Relaxed crystal structures

Mn(SO4)F (C2/c), relaxed in r2SCAN+U:
{"group": "C2/c", "cell": {"a": 7.156, "b": 7.35, "c": 7.096, "beta": 117.62}, "sites": [["Mn", "4c", 0.25, 0.25, 0], ["S", "4e", 0, 0.1359, 0.25], ["O", "8f", 0.1, 0.2652, 0.1608], ["O", "8f", 0.1603, 0.0266, 0.4196], ["F", "4e", 0, 0.6753, 0.25]]}

Mn3O4F2 (P42/mnm), relaxed in r2SCAN+U:
{"group": "P4_2/mnm", "cell": {"a": 4.577, "c": 8.987}, "sites": [["Mn", "2a", 0, 0, 0], ["Mn", "4e", 0, 0, 0.318], ["F", "4f", 0.3185, 0.3185, 0], ["O", "8j", 0.3048, 0.3048, 0.3347]]}

Mn(SO4)F (C2/c), relaxed in r2SCAN+U:
{"group": "C2/c", "cell": {"a": 10.843, "b": 9.242, "c": 9.005, "beta": 96.01}, "sites": [["Mn", "4a", 0, 0, 0], ["Mn", "4c", 0.25, 0.25, 0], ["S", "8f", 0.1963, 1.0158, 0.2761], ["F", "8f", 0.0859, 0.2015, -0.0121], ["O", "8f", 0.1179, 0.9292, 0.1622], ["O", "8f", 0.1107, 0.091, 0.3709], ["O", "8f", 0.2715, 0.1212, 0.2079], ["O", "8f", 0.2786, 0.9153, 0.3682]]}

Mn(SO4)F (C2/c), relaxed in r2SCAN+U:
{"group": "C2/c", "cell": {"a": 14.055, "b": 4.994, "c": 10.42, "beta": 114.66}, "sites": [["Mn", "4a", 0, 0, 0], ["Mn", "4d", 0.25, 0.25, 0.5], ["S", "8f", 0.1247, 0.4882, 0.1898], ["F", "8f", 0.1322, 0.95, 0.9595], ["O", "8f", 0.205, 0.5171, 0.1368], ["O", "8f", 0.1686, 0.5134, 0.3444], ["O", "8f", 0.039, 0.6859, 0.1265], ["O", "8f", 0.0776, 0.2136, 0.1597]]}

Mn(SO4)F (P-1), relaxed in r2SCAN+U:
{"group": "P-1", "cell": {"a": 5.305, "b": 5.035, "c": 7.36, "alpha": 109.55, "beta": 110.17, "gamma": 92.02}, "sites": [["Mn", "1c", 0, 0.5, 0], ["Mn", "1f", 0.5, 0, 0.5], ["S", "2i", 0.9305, 0.1357, 0.2559], ["F", "2i", 0.3618, 0.684, 0.2574], ["O", "2i", 0.23, 0.2023, 0.3685], ["O", "2i", 0.8463, 0.8489, 0.0859], ["O", "2i", 0.8525, 0.354, 0.1594], ["O", "2i", 0.7888, 0.1595, 0.3954]]}

MnOF (P-421m), relaxed in r2SCAN+U:
{"group": "P-42_1m", "cell": {"a": 4.588, "c": 6.227}, "sites": [["Mn", "2c", 0, 0.5, 0.1533], ["Mn", "2c", 0, 0.5, 0.6205], ["F", "4e", 0.315, 0.815, 0.0996], ["O", "4e", 0.3012, 0.8012, 0.6275]]}

Mn2O3 (C2/c), relaxed in r2SCAN+U:
{"group": "C2/c", "cell": {"a": 9.342, "b": 4.798, "c": 5.216, "beta": 118.19}, "sites": [["Mn", "8f", 0.6069, 0.2501, 0.0592], ["O", "4e", 0, 0.9517, 0.25], ["O", "8f", 0.6581, 0.0777, 0.78]]}

MnO (P63/mmc), relaxed in HSE06:
{"group": "P6_3/mmc", "cell": {"a": 3.075, "c": 5.333}, "sites": [["Mn", "2a", 0, 0, 0], ["O", "2c", "1/3", "2/3", 0.25]]}
